Relaxed structures from a DFT study of these cases:
- the sublimation Cu2(C12H30N5Si2)2(s) → Cu2(C12H30N5Si2)2(g) (C12H30N5Si2 has SMILES CN(C)C(=N[Si](C)(C)C)N=C([N-][Si](C)(C)C)N(C)C); molecular crystal, 2 formula units per primitive cell
- the sublimation 1/2 Cu2(C12H30N5Si2)2(s) → CuC12H30N5Si2(g) (C12H30N5Si2 has SMILES CN(C)C(=N[Si](C)(C)C)N=C([N-][Si](C)(C)C)N(C)C); molecular crystal, 2 formula units per primitive cell
- solid Cu2(C12H30N5Si2)2 (C12H30N5Si2 has SMILES CN(C)C(=N[Si](C)(C)C)N=C([N-][Si](C)(C)C)N(C)C); molecular crystal, 2 formula units per primitive cell
- gaseous Cu2(C12H30N5Si2)2 (C12H30N5Si2 has SMILES CN(C)C(=N[Si](C)(C)C)N=C([N-][Si](C)(C)C)N(C)C); 2 formula units per primitive cell
- gaseous CuC12H30N5Si2, the monomer of Cu2(C12H30N5Si2)2 (C12H30N5Si2 has SMILES CN(C)C(=N[Si](C)(C)C)N=C([N-][Si](C)(C)C)N(C)C); 2 formula units per primitive cell

They can include metastable forms, forms that only their symmetry keeps from distorting, and reference structures, such as a clean host or a free molecule. Many lattices were held, and may come from another functional.

The crystal (Cu2(C12H30N5Si2)2), relaxed in rev-vdW-DF2 with the lattice free:
{"group": "C2/c", "cell": {"a": 15.963, "b": 15.574, "c": 14.946, "beta": 94.35}, "sites": [["C", "8f", 0.0125, 0.3552, 0.3704], ["C", "8f", 0.0353, 0.1286, 0.1052], ["C", "8f", 0.0664, 0.2221, 0.979], ["C", "8f", 0.0946, 0.0413, 0.84], ["C", "8f", 0.1056, 0.4078, 0.9195], ["C", "8f", 0.1109, 0.4033, 0.7556], ["C", "8f", 0.1163, 0.2686, 0.8416], ["C", "8f", 0.1418, 0.3838, 0.5268], ["C", "8f", 0.1547, 0.2252, 0.4114], ["C", "8f", 0.1763, 0.0749, 0.6645], ["C", "8f", 0.1799, 0.1695, 0.0848], ["C", "8f", 0.2263, 0.3851, 0.1609], ["Cu", "8f", 0.0676, 0.2404, 0.6542], ["H", "8f", 0.0263, 0.1272, 0.4321], ["H", "8f", 0.0275, 0.1479, 0.1754], ["H", "8f", 0.0279, 0.0585, 0.8265], ["H", "8f", 0.0281, 0.4051, 0.1033], ["H", "8f", 0.0284, 0.3108, 0.1702], ["H", "8f", 0.0439, 0.4392, 0.9238], ["H", "8f", 0.0546, 0.3866, 0.325], ["H", "8f", 0.0614, 0.0629, 0.1065], ["H", "8f", 0.0655, 0.378, 0.7025], ["H", "8f", 0.0958, 0.471, 0.7677], ["H", "8f", 0.1019, 0.4342, 0.5532], ["H", "8f", 0.1029, 0.0253, 0.3167], ["H", "8f", 0.1091, 0.0428, 0.9133], ["H", "8f", 0.1165, 0.0716, 0.6226], ["H", "8f", 0.1196, 0.3685, 0.9794], ["H", "8f", 0.1271, 0.1924, 0.3508], ["H", "8f", 0.1538, 0.4584, 0.9179], ["H", "8f", 0.1742, 0.3992, 0.7306], ["H", "8f", 0.1782, 0.1755, 0.4595], ["H", "8f", 0.1809, 0.3562, 0.5835], ["H", "8f", 0.1826, 0.3447, 0.1963], ["H", "8f", 0.1847, 0.4148, 0.482], ["H", "8f", 0.1906, 0.1651, 0.1586], ["H", "8f", 0.1998, 0.1081, 0.0553], ["H", "8f", 0.2021, 0.4516, 0.1601], ["H", "8f", 0.2035, 0.0097, 0.6687], ["H", "8f", 0.2096, 0.2618, 0.3917], ["H", "8f", 0.219, 0.2212, 0.061], ["H", "8f", 0.2193, 0.1159, 0.629], ["H", "8f", 0.226, 0.3628, 0.0912], ["N", "8f", 0.0147, 0.2479, 0.5383], ["N", "8f", 0.0913, 0.1866, 0.062], ["N", "8f", 0.1065, 0.3557, 0.8388], ["N", "8f", 0.1252, 0.2231, 0.7666], ["N", "8f", 0.1261, 0.227, 0.922], ["Si", "8f", 0.0775, 0.299, 0.4631], ["Si", "8f", 0.1647, 0.117, 0.7815]]}

A free molecule (24 C, 2 Cu, 60 H, 10 N and 4 Si atoms), relaxed in rev-vdW-DF2:
100
pbc="F F F"
H 0.565 -2.838 2.628
H 2.162 -2.897 1.812
H 0.7 -2.404 0.902
H 3.606 -0.898 2.141
H 2.93 -1.451 3.703
H 2.849 0.275 3.257
H -4.188 -1.994 -1.913
H -4.64 -3.061 -3.279
H -4.513 -1.294 -3.522
H -2.506 -1.017 -5.031
H -3.04 -2.702 -5.327
H -1.325 -2.351 -4.937
H 1.703 4.489 1.455
H 2.515 5.195 2.888
H 0.731 5.092 2.826
H 0.145 3.387 4.596
H 1.76 3.987 5.092
H 1.449 2.225 4.96
H 3.253 -0.995 -1.926
H 3.131 -2.417 -0.838
H 2.512 -0.821 -0.311
H 1.195 -3.922 -1.258
H 2.034 -3.533 -2.79
H 0.258 -3.395 -2.685
H -3.61 0.127 0.439
H -4.443 0.832 1.845
H -3.811 -0.83 1.926
H -2.47 -0.113 4.489
H -3.047 1.567 4.396
H -1.307 1.233 4.631
H -1.133 3.225 2.206
H -2.747 3.113 1.45
H -1.303 2.573 0.561
H -4.292 -2.964 0.924
H -4.505 -4.715 0.697
H -5.05 -3.586 -0.561
H -3.281 -4.923 -2.778
H -2.826 -6.157 -1.579
H -1.566 -5.26 -2.456
H -0.388 -4.724 0.442
H -1.44 -3.979 1.674
H -1.798 -5.614 1.068
H 4.733 0.36 0.357
H 5.751 1.645 -0.341
H 4.245 1.163 -1.158
H 3.17 4.091 -1.131
H 4.855 4.364 -0.633
H 3.53 5.112 0.281
H 4.408 3.791 2.986
H 5.829 3.142 2.131
H 4.762 2.05 3.044
H 0.028 3.469 -1.098
H -0.394 4.025 -2.735
H 1.242 3.41 -2.399
H 0.971 1.619 -4.765
H -0.686 2.181 -5.083
H -0.352 0.432 -4.936
H -2.751 0.674 -2.92
H -2.744 2.4 -2.46
H -2.403 1.148 -1.242
N 0.737 1.187 2.845
N -0.67 -1.255 -2.832
Cu -1.205 -1.36 0.342
Cu 1.424 1.14 -0.302
C 0.512 -0.017 2.246
C -1.696 -1.954 -2.371
C 1.53 2.121 2.341
C 0.411 -0.909 -2.076
N 1.497 -0.968 2.238
N -2.661 -2.284 -3.32
N 1.703 3.246 3.144
N 1.325 -1.865 -1.719
N -0.718 -0.279 1.788
N -1.87 -2.364 -1.087
N 2.168 2.066 1.142
N 0.612 0.387 -1.807
C 1.212 -2.349 1.879
C 2.789 -0.744 2.867
C -4.073 -2.159 -2.989
C -2.364 -2.073 -4.726
C 1.668 4.573 2.547
C 1.236 3.206 4.519
C 2.623 -1.502 -1.173
C 1.191 -3.252 -2.135
C -3.605 0.181 1.54
C -2.218 0.894 4.12
C -1.772 2.609 1.557
C -4.257 -3.774 0.178
C -2.559 -5.167 -1.986
C -1.433 -4.615 0.774
C 4.708 1.327 -0.172
C 3.831 4.201 -0.256
C 4.777 2.941 2.394
C 0.173 3.264 -2.171
C -0.091 1.425 -4.544
C -2.249 1.428 -2.297
Si -1.998 0.87 2.251
Si -2.535 -3.907 -0.583
Si 3.789 2.647 0.814
Si -0.409 1.547 -2.694

A free molecule (24 C, 2 Cu, 60 H, 10 N and 4 Si atoms), relaxed in rev-vdW-DF2:
100
pbc="F F F"
H 0.53 -2.829 2.601
H 2.117 -2.953 1.774
H 0.666 -2.417 0.87
H 3.63 -1.008 2.039
H 2.973 -1.509 3.627
H 2.946 0.212 3.151
H -4.611 -1.189 -3.449
H -4.269 -1.894 -1.846
H -4.763 -2.953 -3.204
H -3.196 -2.617 -5.28
H -1.467 -2.301 -4.92
H -2.621 -0.943 -4.991
H 1.624 2.181 4.923
H 0.347 3.381 4.583
H 1.986 3.932 5.056
H 1.885 4.455 1.425
H 2.731 5.132 2.851
H 0.944 5.072 2.812
H 3.208 -1.099 -2.001
H 3.041 -2.49 -0.881
H 2.488 -0.861 -0.384
H 1.08 -3.946 -1.32
H 1.904 -3.557 -2.86
H 0.133 -3.38 -2.726
H -0.924 3.187 2.025
H -2.688 3.205 1.753
H -1.601 2.582 0.493
H -3.642 0.143 0.597
H -4.401 0.86 2.038
H -3.763 -0.8 2.103
H -2.278 -0.053 4.583
H -2.887 1.616 4.495
H -1.132 1.314 4.65
H -5.14 -3.468 -0.484
H -4.349 -2.854 0.986
H -4.597 -4.602 0.769
H -3.428 -4.835 -2.729
H -2.987 -6.078 -1.534
H -1.718 -5.21 -2.428
H -0.487 -4.696 0.45
H -1.505 -3.93 1.696
H -1.906 -5.556 1.096
H 4.768 0.251 0.247
H 5.794 1.509 -0.487
H 4.254 1.056 -1.259
H 3.258 4.005 -1.221
H 4.957 4.251 -0.758
H 3.663 5.027 0.178
H 4.593 3.691 2.871
H 5.974 3.007 1.979
H 4.906 1.942 2.921
H 1.177 3.431 -2.335
H -0.003 3.431 -1.002
H -0.474 4.038 -2.608
H 0.884 1.699 -4.738
H -0.786 2.247 -5.017
H -0.428 0.5 -4.915
H -2.829 0.799 -2.978
H -2.78 2.398 -2.183
H -2.435 0.919 -1.25
N 0.84 1.177 2.814
N -0.752 -1.224 -2.828
Cu -1.226 -1.317 0.355
Cu 1.459 1.115 -0.336
C 0.566 -0.019 2.22
C -1.785 -1.901 -2.349
C 1.652 2.088 2.3
C 0.35 -0.908 -2.088
N 1.524 -0.997 2.187
N -2.773 -2.21 -3.28
N 1.878 3.202 3.107
N 1.249 -1.887 -1.758
N -0.683 -0.252 1.795
N -1.944 -2.306 -1.061
N 2.263 2.02 1.088
N 0.579 0.381 -1.811
C 1.187 -2.37 1.842
C 2.838 -0.811 2.782
C -4.176 -2.061 -2.924
C -2.496 -2.003 -4.691
C 1.431 3.169 4.489
C 1.866 4.533 2.517
C 2.566 -1.563 -1.232
C 1.077 -3.265 -2.189
C -1.762 2.631 1.582
C -3.579 0.207 1.695
C -2.061 0.953 4.188
C -4.339 -3.667 0.243
C -2.703 -5.095 -1.946
C -1.525 -4.565 0.797
C 4.749 1.215 -0.287
C 3.938 4.108 -0.36
C 4.925 2.832 2.27
C 0.116 3.265 -2.085
C -0.172 1.487 -4.506
C -2.298 1.407 -2.229
Si -1.937 0.903 2.311
Si -2.632 -3.834 -0.544
Si 3.889 2.56 0.718
Si -0.464 1.56 -2.648

A free molecule (12 C, 1 Cu, 30 H, 5 N and 2 Si atoms), relaxed in rev-vdW-DF2:
50
pbc="F F F"
H -1.353 -3.281 0.553
H -3.141 -3.34 0.498
H -2.303 -2.996 2.038
H -2.877 -0.48 2.491
H -4.177 -1.183 1.477
H -3.378 0.347 0.989
H 1.27 3.321 -0.507
H 0.822 4.468 0.792
H -0.257 4.242 -0.614
H -2.334 3.015 0.41
H -1.543 3.966 1.707
H -1.921 2.232 1.96
H 0.595 -4.349 -1.605
H -0.582 -4.803 -2.859
H -1.077 -4.766 -1.153
H -3.394 -2.733 -1.696
H -3.022 -2.744 -3.435
H -3.052 -1.206 -2.541
H -0.222 -0.763 -3.851
H -0.258 -2.403 -4.554
H 1.097 -1.906 -3.51
H 4.066 2.081 -0.989
H 4.909 2.697 0.45
H 3.514 3.58 -0.203
H 1.945 3.438 2.502
H 3.313 2.603 3.273
H 1.693 1.867 3.297
H 3.187 -0.68 2.201
H 4.048 -0.597 0.646
H 4.714 0.234 2.074
Cu 1.248 -0.607 -0.694
N -0.975 0.474 0.543
N -0.416 -1.461 -0.792
C -1.153 -0.786 0.121
C 0.07 1.313 0.482
N -2.275 -1.405 0.663
N -0.26 2.638 0.748
N 1.368 0.998 0.262
C -2.27 -2.829 0.945
C -3.222 -0.635 1.45
C 0.435 3.722 0.076
C -1.588 2.976 1.228
C -0.461 -4.255 -1.909
C -2.769 -2.269 -2.472
C 0.007 -1.822 -3.655
C 3.917 2.574 -0.015
C 2.395 2.451 2.681
C 3.779 -0.02 1.547
Si -0.923 -2.443 -2.142
Si 2.808 1.526 1.093
